Relaxed structures from a DFT study of a free-standing (111) film of 5 cation layers cut from polar orthorhombic (Pca21) Hf0.5Zr0.5O2; polar axis c, Hf and Zr in alternate planes, with 1 × (Cl⁻ added on the positive face and H⁺ added on the negative face) per 45 Å² cell

They can include metastable forms, forms that only their symmetry keeps from distorting, and reference structures, such as a clean host or a free molecule. Many lattices were held, and may come from another functional. Learned potentials proposed many of the starting structures, and made any amorphous part.

A film (1 Cl, 1 H, 10 Hf, 40 O and 10 Zr atoms), relaxed in r2SCAN+rVV10:
62
Lattice="7.1419 0 0 3.5415 6.3552 0 0 0 29.8" pbc="T T F"
Cl 5.815 4.517 6.993
O 0.682 0.316 8.092
O 8.715 5.701 8.078
O 3.63 2.506 8.238
Zr 3.516 4.882 8.689
Hf 5.228 1.286 8.978
Zr 1.814 1.687 8.97
O 6.863 2.574 9.024
Hf 7.199 4.623 9.103
O 3.355 0.276 9.612
O 9.052 3.728 9.754
O 5.068 4.635 9.958
O 6.301 0.019 10.26
O 4.603 2.054 10.878
O 1.572 1.409 10.998
O 7.232 4.621 11.276
Zr 3.474 0.445 11.752
Zr 5.329 3.701 11.823
Hf 8.804 3.351 11.923
Hf 7.148 0.23 12.052
O 3.325 4.488 12.13
O 6.945 2.289 12.543
O 5.436 5.763 12.721
O 5.151 0.209 12.865
O 2.838 2.023 13.098
O 8.167 4.067 13.845
O 5.137 3.426 13.946
O 7.234 0.275 14.28
Zr 7.01 2.457 14.683
Zr 8.895 5.709 14.801
Hf 5.211 5.349 14.86
O 3.343 0.146 15.013
Hf 3.57 2.248 14.981
O 3.351 4.295 15.5
O 5.422 1.433 15.669
O 1.575 2.189 15.77
O 6.419 4.054 16.04
O 4.61 6.043 16.806
O 8.713 5.468 16.918
O 3.637 2.297 17.216
Zr 3.424 4.475 17.622
Zr 1.772 1.346 17.733
Hf 5.203 1.041 17.862
O 6.902 2.16 17.945
Hf 7.13 4.289 17.912
O 6.901 6.305 18.461
O 8.967 3.452 18.59
O 5.149 4.149 18.699
O 10.008 6.068 19.009
O 1.578 1.156 19.832
O 4.568 1.737 19.775
O 7.214 4.354 20.175
Zr 5.296 3.473 20.633
Zr 3.444 0.105 20.68
Hf 8.699 2.988 20.665
O 3.258 4.091 20.949
Hf 10.544 6.341 20.9
O 6.859 2.124 21.38
O 5.25 5.48 21.449
O 8.689 6.173 21.663
O 2.668 1.69 22.024
H 3.136 1.986 22.807

A film (1 Cl, 1 H, 10 Hf, 40 O and 10 Zr atoms), relaxed in r2SCAN+rVV10:
62
Lattice="7.1419 0 0 3.5415 6.3552 0 0 0 29.9" pbc="T T F"
Cl 5.833 4.532 7
O 0.697 0.327 8.102
O 8.735 5.71 8.085
O 3.651 2.517 8.244
Zr 3.535 4.89 8.699
Hf 5.249 1.295 8.986
Zr 1.833 1.697 8.974
O 6.882 2.586 9.029
Hf 7.219 4.634 9.109
O 3.375 0.287 9.618
O 9.073 3.738 9.761
O 5.088 4.647 9.966
O 6.318 0.028 10.269
O 4.623 2.065 10.884
O 1.591 1.419 11.003
O 7.253 4.631 11.281
Zr 3.493 0.456 11.759
Zr 5.35 3.71 11.829
Hf 8.823 3.361 11.928
Hf 7.168 0.24 12.058
O 3.344 4.498 12.138
O 6.965 2.299 12.549
O 5.456 5.772 12.727
O 5.171 0.221 12.87
O 2.857 2.033 13.103
O 8.186 4.077 13.85
O 5.156 3.435 13.951
O 7.253 0.284 14.286
Zr 7.029 2.466 14.69
Zr 8.914 5.717 14.805
Hf 5.231 5.358 14.865
O 3.362 0.156 15.018
Hf 3.589 2.259 14.985
O 3.373 4.305 15.509
O 5.44 1.443 15.674
O 1.597 2.2 15.77
O 6.439 4.063 16.045
O 4.64 6.048 16.812
O 8.732 5.478 16.919
O 3.656 2.307 17.226
Zr 3.446 4.486 17.632
Zr 1.789 1.358 17.732
Hf 5.224 1.05 17.86
O 6.922 2.171 17.937
Hf 7.143 4.298 17.92
O 6.932 6.315 18.474
O 8.978 3.469 18.591
O 5.171 4.159 18.719
O 10.034 6.089 18.995
O 1.602 1.174 19.818
O 4.605 1.746 19.795
O 7.224 4.35 20.193
Zr 3.476 0.115 20.679
Hf 8.726 2.999 20.669
Zr 5.31 3.478 20.663
O 3.295 4.114 20.893
Hf 10.569 6.349 20.891
O 6.913 2.12 21.414
O 5.279 5.52 21.485
O 8.723 6.146 21.648
O 2.795 1.762 22.028
H 2.52 1.468 22.9

A film (1 Cl, 1 H, 10 Hf, 40 O and 10 Zr atoms), relaxed in r2SCAN+rVV10:
62
Lattice="7.1419 0 0 3.5415 6.3552 0 0 0 29.9" pbc="T T F"
Cl 8.24 3.369 6.982
O 1.02 0.094 8.113
O 8.762 5.885 8.243
O 3.705 2.609 8.411
Zr 3.465 4.935 8.874
Zr 1.81 1.722 8.951
Hf 5.18 1.382 9.17
O 6.847 2.552 9.239
Hf 7.304 4.617 9.239
O 3.374 0.286 9.737
O 9.07 3.781 9.926
O 5.183 4.547 9.95
O 6.441 0.039 10.34
O 1.602 1.456 11.074
O 4.604 2.067 11.065
O 7.275 4.661 11.392
Zr 3.469 0.472 11.866
Zr 5.376 3.74 11.914
Hf 8.843 3.363 12.041
Hf 7.187 0.277 12.166
O 3.376 4.509 12.199
O 6.969 2.325 12.652
O 5.448 5.783 12.821
O 5.185 0.218 12.957
O 2.83 2.04 13.23
O 5.158 3.45 14.049
O 8.193 4.093 13.962
O 7.263 0.306 14.392
Zr 7.034 2.487 14.795
Zr 8.918 5.741 14.902
Hf 5.231 5.369 14.973
O 3.365 0.168 15.114
Hf 3.591 2.275 15.097
O 3.374 4.322 15.609
O 5.444 1.458 15.778
O 1.596 2.218 15.89
O 6.436 4.077 16.153
O 4.635 6.067 16.916
O 8.734 5.491 17.026
O 3.659 2.321 17.328
Zr 3.445 4.5 17.732
Zr 1.792 1.37 17.847
Hf 5.225 1.064 17.972
Hf 7.153 4.313 18.024
O 6.924 2.184 18.056
O 6.924 6.329 18.572
O 8.99 3.477 18.703
O 5.171 4.174 18.81
O 10.031 6.092 19.118
O 1.6 1.181 19.945
O 4.591 1.76 19.885
O 7.236 4.377 20.285
Zr 5.318 3.497 20.745
Zr 3.468 0.129 20.788
Hf 8.722 3.012 20.778
Hf 7.026 0.01 21.01
O 3.281 4.116 21.059
O 6.881 2.148 21.493
O 5.273 5.503 21.557
O 8.712 6.195 21.772
O 2.694 1.714 22.134
H 3.163 2.008 22.918
